Relaxed structures: Fm-3m ZrN(100) on Pm-3m TmIn3(100)

10 cells of ZrN(100) on 5 of TmIn3(100), with [021] along [012]; the film is strained by −0.6% and −0.6% in the plane and +0.4% along its normal. The learned potential PET-MAD placed the film on the substrate, for up to three pairs of terminations. DFT then relaxed up to 6 Å on each side of the interface, with the rest of the substrate held and the rest of the film rigid, and the same atoms of each slab alone.

The interface (45 In, 60 N, 15 Tm and 60 Zr atoms), relaxed in r2SCAN+rVV10:
180
Lattice="4.5543 9.1086 0 -9.1086 4.5543 0 0 0 40.32" pbc="T T F"
In -4.548 2.274 7.101
In 0.006 2.274 7.101
In -6.828 4.551 7.1
In -2.274 4.551 7.1
In -4.548 6.828 7.101
In 0.006 6.828 7.101
In -6.828 9.106 7.1
In -2.274 9.106 7.1
In 2.28 9.106 7.1
In -4.548 11.382 7.101
In -2.277 2.278 9.449
In -6.831 6.832 9.449
In -2.277 6.832 9.449
In 2.277 6.832 9.449
In -2.277 11.387 9.449
Tm -4.554 4.553 9.589
Tm 0 4.553 9.589
Tm -4.554 9.107 9.589
Tm 0 9.107 9.589
Tm 4.555 9.107 9.589
In -4.554 2.277 11.854
In 0 2.277 11.854
In -6.831 4.554 11.854
In -2.277 4.554 11.854
In 2.277 4.554 11.854
In -4.554 6.831 11.854
In 0 6.831 11.854
In -2.277 9.109 11.854
In 2.277 9.109 11.854
In -4.554 11.386 11.854
In -2.291 2.259 14.13
Tm -0.004 4.53 14.11
Tm -4.575 4.559 14.11
In -6.846 6.847 14.131
In 2.296 6.814 14.131
Tm -4.546 9.131 14.111
Tm 0.026 9.101 14.111
In -2.259 11.401 14.13
Tm -9.106 4.553 14.223
In -2.275 6.83 14.184
In -2.352 4.491 16.379
In 0.065 6.751 16.38
In -4.611 6.908 16.38
In -2.195 9.167 16.38
In -4.55 2.274 16.501
In -0.079 2.353 16.476
In -6.748 4.635 16.476
In 2.204 9.023 16.479
In -6.828 9.107 16.502
In -4.467 11.305 16.479
In -2.272 6.827 18.309
Tm -9.1 4.554 18.424
In -2.52 2.136 18.813
In 2.42 6.582 18.815
In -6.961 7.077 18.812
In -2.023 11.517 18.813
Tm -0.362 4.63 18.85
Tm -4.47 4.917 18.85
Tm -0.076 8.736 18.852
Tm -4.181 9.024 18.853
Zr -2.272 6.825 21.346
N -0.85 4.97 21.39
N -4.128 5.403 21.39
N -0.417 8.247 21.391
N -3.695 8.68 21.39
Zr -2.712 3.608 21.549
Zr 0.944 6.386 21.549
Zr -5.489 7.264 21.549
Zr -1.833 10.042 21.549
Zr 0.493 3.116 21.611
Zr -5.981 4.059 21.612
Zr 1.436 9.591 21.612
Zr -5.039 10.533 21.613
N -1.335 1.807 21.68
N -7.29 5.887 21.68
N 2.745 7.762 21.681
N -6.827 9.102 21.697
N 0.004 11.379 21.697
N -3.21 11.842 21.68
Zr -4.55 13.656 21.739
N 0.46 3.192 23.84
N -2.729 3.647 23.82
N -5.905 4.092 23.841
Zr -0.906 5.027 23.8
Zr -4.07 5.458 23.8
N 0.905 6.368 23.82
N -2.273 6.825 23.773
N -5.45 7.282 23.82
Zr -0.475 8.191 23.8
Zr -3.639 8.622 23.799
N 1.36 9.558 23.841
N -1.816 10.002 23.82
N -5.006 10.457 23.841
Zr -1.376 1.842 23.915
Zr -7.255 5.928 23.915
Zr 2.71 7.721 23.915
Zr -6.827 9.101 23.875
Zr 0.004 11.379 23.875
Zr -3.169 11.807 23.915
N -4.55 13.656 23.878
N -1.362 1.815 26.157
Zr 0.46 3.181 26.157
Zr -2.728 3.637 26.157
Zr -5.916 4.092 26.157
N -0.906 5.003 26.157
N -4.094 5.458 26.157
N -7.282 5.914 26.157
Zr 0.916 6.369 26.157
Zr -2.272 6.825 26.157
Zr -5.46 7.28 26.157
N 2.737 7.736 26.157
N -0.451 8.191 26.157
N -3.639 8.646 26.157
N -6.827 9.102 26.157
Zr 1.371 9.557 26.157
Zr -1.817 10.013 26.157
Zr -5.005 10.468 26.157
N 0.005 11.379 26.157
N -3.183 11.834 26.157
Zr -4.55 13.656 26.157
Zr -1.362 1.815 28.456
N 0.46 3.181 28.456
N -2.728 3.637 28.456
N -5.916 4.092 28.456
Zr -0.906 5.003 28.456
Zr -4.094 5.458 28.456
Zr -7.282 5.914 28.456
N 0.916 6.369 28.456
N -2.272 6.825 28.456
N -5.46 7.28 28.456
Zr 2.737 7.736 28.456
Zr -0.451 8.191 28.456
Zr -3.639 8.646 28.456
Zr -6.827 9.102 28.456
N 1.371 9.557 28.456
N -1.817 10.013 28.456
N -5.005 10.468 28.456
Zr 0.005 11.379 28.456
Zr -3.183 11.834 28.456
N -4.55 13.656 28.456
Zr 0.459 3.18 30.736
Zr -2.729 3.635 30.736
Zr -5.917 4.091 30.736
Zr 0.915 6.368 30.736
Zr -2.273 6.823 30.736
Zr -5.461 7.279 30.736
Zr 1.37 9.556 30.736
Zr -1.818 10.011 30.736
Zr -5.006 10.467 30.736
Zr -4.55 13.655 30.736
N -1.36 1.814 30.769
N -0.904 5.002 30.769
N -4.092 5.457 30.769
N -7.28 5.912 30.769
N 2.739 7.734 30.769
N -0.449 8.19 30.769
N -3.637 8.645 30.769
N -6.825 9.101 30.769
N 0.006 11.378 30.769
N -3.181 11.833 30.769
Zr -1.361 1.815 32.927
Zr -0.905 5.003 32.927
Zr -4.093 5.459 32.927
Zr -7.281 5.914 32.927
Zr 2.738 7.736 32.927
Zr -0.45 8.191 32.927
Zr -3.638 8.647 32.927
Zr -6.826 9.102 32.927
Zr 0.006 11.379 32.927
Zr -3.182 11.835 32.927
N 0.464 3.182 33.132
N -2.724 3.637 33.132
N -5.912 4.092 33.132
N 0.919 6.37 33.132
N -2.269 6.825 33.132
N -5.457 7.28 33.132
N 1.375 9.558 33.132
N -1.813 10.013 33.132
N -5.001 10.468 33.132
N -4.546 13.656 33.132

The strained slab of Fm-3m ZrN(100) alone (60 N and 60 Zr atoms), relaxed in r2SCAN+rVV10:
120
Lattice="4.5543 9.1086 0 -9.1086 4.5543 0 0 0 25.6" pbc="T T F"
N -1.36 1.814 7.016
N -0.904 5.002 7.016
N -4.092 5.457 7.016
N -7.28 5.912 7.016
N 2.739 7.734 7.016
N -0.449 8.19 7.016
N -3.637 8.645 7.016
N -6.825 9.101 7.016
N 0.007 11.378 7.016
N -3.181 11.833 7.016
Zr 0.462 3.18 7.189
Zr -2.726 3.635 7.189
Zr -5.914 4.091 7.189
Zr 0.917 6.368 7.189
Zr -2.271 6.823 7.189
Zr -5.459 7.279 7.189
Zr 1.373 9.556 7.189
Zr -1.815 10.011 7.189
Zr -5.003 10.467 7.189
Zr -4.548 13.655 7.189
Zr -1.36 1.814 9.384
N 0.462 3.18 9.352
N -2.726 3.635 9.352
N -5.914 4.091 9.352
Zr -0.904 5.002 9.384
Zr -4.093 5.457 9.384
Zr -7.281 5.913 9.384
N 0.917 6.368 9.352
N -2.271 6.823 9.352
N -5.459 7.279 9.352
Zr 2.739 7.734 9.384
Zr -0.449 8.19 9.384
Zr -3.637 8.645 9.384
Zr -6.825 9.101 9.384
N 1.373 9.556 9.352
N -1.815 10.011 9.352
N -5.003 10.467 9.352
Zr 0.006 11.378 9.384
Zr -3.182 11.833 9.384
N -4.548 13.655 9.352
N -1.36 1.814 11.651
Zr 0.462 3.18 11.651
Zr -2.726 3.635 11.651
Zr -5.914 4.091 11.651
N -0.904 5.002 11.651
N -4.093 5.457 11.651
N -7.28 5.913 11.651
Zr 0.917 6.368 11.651
Zr -2.271 6.823 11.651
Zr -5.459 7.279 11.651
N 2.739 7.734 11.651
N -0.449 8.19 11.651
N -3.637 8.645 11.651
N -6.825 9.101 11.651
Zr 1.373 9.556 11.651
Zr -1.815 10.011 11.651
Zr -5.003 10.467 11.651
N 0.006 11.378 11.651
N -3.182 11.833 11.651
Zr -4.548 13.655 11.651
Zr -1.36 1.814 13.95
N 0.462 3.18 13.95
N -2.726 3.635 13.95
N -5.914 4.091 13.95
Zr -0.904 5.002 13.95
Zr -4.093 5.457 13.95
Zr -7.28 5.913 13.95
N 0.917 6.368 13.95
N -2.271 6.823 13.95
N -5.459 7.279 13.95
Zr 2.739 7.734 13.95
Zr -0.449 8.19 13.95
Zr -3.637 8.645 13.95
Zr -6.825 9.101 13.95
N 1.373 9.556 13.95
N -1.815 10.011 13.95
N -5.003 10.467 13.95
Zr 0.006 11.378 13.95
Zr -3.182 11.833 13.95
N -4.548 13.655 13.95
Zr 0.461 3.179 16.23
Zr -2.727 3.634 16.23
Zr -5.915 4.09 16.23
Zr 0.916 6.367 16.23
Zr -2.272 6.822 16.23
Zr -5.46 7.278 16.23
Zr 1.372 9.555 16.23
Zr -1.816 10.01 16.23
Zr -5.004 10.466 16.23
Zr -4.549 13.654 16.23
N -1.358 1.812 16.263
N -0.903 5.001 16.263
N -4.091 5.456 16.263
N -7.279 5.911 16.263
N 2.741 7.733 16.263
N -0.447 8.188 16.263
N -3.635 8.644 16.263
N -6.823 9.099 16.263
N 0.008 11.377 16.263
N -3.18 11.832 16.263
Zr -1.359 1.814 18.421
Zr -0.904 5.002 18.421
Zr -4.092 5.457 18.421
Zr -7.28 5.913 18.421
Zr 2.74 7.735 18.421
Zr -0.448 8.19 18.421
Zr -3.636 8.645 18.421
Zr -6.824 9.101 18.421
Zr 0.007 11.378 18.421
Zr -3.181 11.833 18.421
N 0.465 3.18 18.627
N -2.723 3.636 18.627
N -5.911 4.091 18.627
N 0.921 6.368 18.627
N -2.267 6.824 18.627
N -5.455 7.279 18.627
N 1.376 9.556 18.627
N -1.812 10.012 18.627
N -5 10.467 18.627
N -4.544 13.655 18.627

The interface (45 In, 60 N, 15 Tm and 60 Zr atoms), relaxed in r2SCAN+rVV10:
180
Lattice="4.5543 9.1086 0 -9.1086 4.5543 0 0 0 40.32" pbc="T T F"
In -2.281 2.277 7.037
In -6.835 6.831 7.037
In -2.281 6.831 7.037
In 2.273 6.831 7.037
In -2.281 11.386 7.037
Tm -4.559 4.555 7.179
Tm -0.005 4.555 7.179
Tm -4.559 9.109 7.179
Tm -0.005 9.109 7.179
Tm 4.549 9.109 7.179
In -4.559 2.279 9.414
In -0.005 2.279 9.414
In -6.837 4.554 9.416
In -2.283 4.554 9.416
In 2.271 4.554 9.416
In -4.559 6.834 9.414
In -0.005 6.833 9.414
In -2.283 9.108 9.416
In 2.271 9.108 9.416
In -4.559 11.388 9.414
Tm 0 0 11.752
In -2.277 2.277 11.752
Tm -4.554 4.554 11.752
Tm 0 4.554 11.752
In -6.831 6.831 11.752
In -2.277 6.831 11.752
In 2.277 6.831 11.752
Tm -4.554 9.109 11.752
Tm 0 9.109 11.752
In -2.277 11.386 11.752
In -4.555 2.283 14.005
In 0.002 2.272 14.004
In -6.83 4.554 14.017
In -2.271 4.556 14.005
In -4.538 6.848 14.028
In 0.001 6.832 14.017
In -6.813 9.093 14.028
In -2.293 9.124 14.028
In 2.273 9.107 14.004
In -4.569 11.369 14.028
Tm 0.019 4.535 16.206
Tm -4.534 4.572 16.207
Tm -0.015 9.128 16.206
Tm 4.536 9.092 16.204
Tm -4.552 9.109 16.314
In -2.276 2.277 16.362
In -6.846 6.803 16.427
In -2.246 6.816 16.427
In 2.25 6.847 16.427
In -2.26 11.415 16.427
In -4.522 2.269 18.656
In -0.028 2.285 18.657
In -2.282 4.524 18.657
In 2.232 4.589 18.667
In -4.585 6.783 18.668
In -2.224 9.075 18.668
In 2.288 9.138 18.657
In -4.517 11.436 18.667
In -6.83 4.557 18.813
In 0.002 6.831 18.813
Zr -4.543 9.104 21.099
Zr -2.266 2.272 21.42
Zr 0.897 1.818 21.619
Zr -5.429 2.727 21.621
Zr 1.411 5.005 21.628
Zr -1.812 5.435 21.62
Zr -4.999 5.95 21.626
Zr 1.834 8.218 21.62
Zr -1.389 8.648 21.626
Zr -4.087 12.258 21.627
N -0.872 0.441 21.713
N -0.435 3.667 21.713
N -3.66 4.103 21.714
N -6.819 4.549 21.709
N 0.012 6.826 21.709
N -3.179 7.305 21.722
N -6.341 7.74 21.722
N 0.457 9.987 21.713
N -2.745 10.468 21.722
N -5.907 10.902 21.722
N -2.266 2.272 23.822
Zr -0.904 0.458 23.942
Zr -0.451 3.634 23.942
Zr -3.627 4.087 23.942
Zr -6.82 4.55 23.949
N 1.378 5.001 23.874
N -1.817 5.464 23.867
N -4.994 5.916 23.873
N -8.182 6.378 23.866
Zr 0.011 6.827 23.949
Zr -3.194 7.303 23.94
Zr -6.344 7.754 23.941
N 1.84 8.189 23.866
N -1.355 8.652 23.873
N -4.543 9.104 23.899
Zr 0.474 10.019 23.942
Zr -2.742 10.453 23.941
Zr -5.892 10.905 23.941
N -0.903 11.829 23.867
N -4.091 12.291 23.874
N -0.899 0.45 26.228
Zr -2.265 2.272 26.228
Zr -5.453 2.728 26.228
N -0.444 3.638 26.228
N -3.632 4.094 26.228
N -6.82 4.549 26.228
Zr 1.378 5.005 26.228
Zr -1.81 5.46 26.228
Zr -4.998 5.916 26.228
Zr -8.186 6.371 26.228
N 0.012 6.826 26.228
N -3.176 7.282 26.228
N -6.364 7.737 26.228
Zr 1.833 8.193 26.228
Zr -1.355 8.648 26.228
Zr -4.543 9.104 26.228
N 0.467 10.014 26.228
N -2.721 10.47 26.228
N -5.909 10.925 26.228
Zr -4.087 12.292 26.228
Zr -0.899 0.45 28.527
N -2.265 2.272 28.527
N -5.453 2.728 28.527
Zr -0.444 3.638 28.527
Zr -3.632 4.094 28.527
Zr -6.82 4.549 28.527
N 1.378 5.005 28.527
N -1.81 5.46 28.527
N -4.998 5.916 28.527
N -8.186 6.371 28.527
Zr 0.012 6.826 28.527
Zr -3.176 7.282 28.527
Zr -6.364 7.737 28.527
N 1.833 8.193 28.527
N -1.355 8.648 28.527
N -4.543 9.104 28.527
Zr 0.467 10.014 28.527
Zr -2.721 10.47 28.527
Zr -5.909 10.925 28.527
N -4.087 12.292 28.527
N -0.897 0.449 30.84
Zr -2.266 2.271 30.807
Zr -5.454 2.726 30.807
N -0.442 3.637 30.84
N -3.63 4.093 30.84
N -6.818 4.548 30.84
Zr 1.377 5.004 30.807
Zr -1.811 5.459 30.807
Zr -4.999 5.914 30.807
Zr -8.187 6.37 30.807
N 0.013 6.825 30.84
N -3.175 7.281 30.84
N -6.363 7.736 30.84
Zr 1.832 8.191 30.807
Zr -1.355 8.647 30.807
Zr -4.543 9.102 30.807
N 0.469 10.013 30.84
N -2.719 10.469 30.84
N -5.907 10.924 30.84
Zr -4.088 12.29 30.807
Zr -0.898 0.451 32.998
Zr -0.443 3.639 32.998
Zr -3.631 4.094 32.998
Zr -6.819 4.55 32.998
Zr 0.013 6.827 32.998
Zr -3.175 7.282 32.998
Zr -6.363 7.737 32.998
Zr 0.468 10.015 32.998
Zr -2.72 10.47 32.998
Zr -5.908 10.925 32.998
N -2.262 2.272 33.204
N -5.45 2.728 33.204
N 1.382 5.005 33.204
N -1.806 5.46 33.204
N -4.994 5.916 33.204
N -8.182 6.371 33.204
N 1.837 8.193 33.204
N -1.351 8.649 33.204
N -4.539 9.104 33.204
N -4.084 12.292 33.204
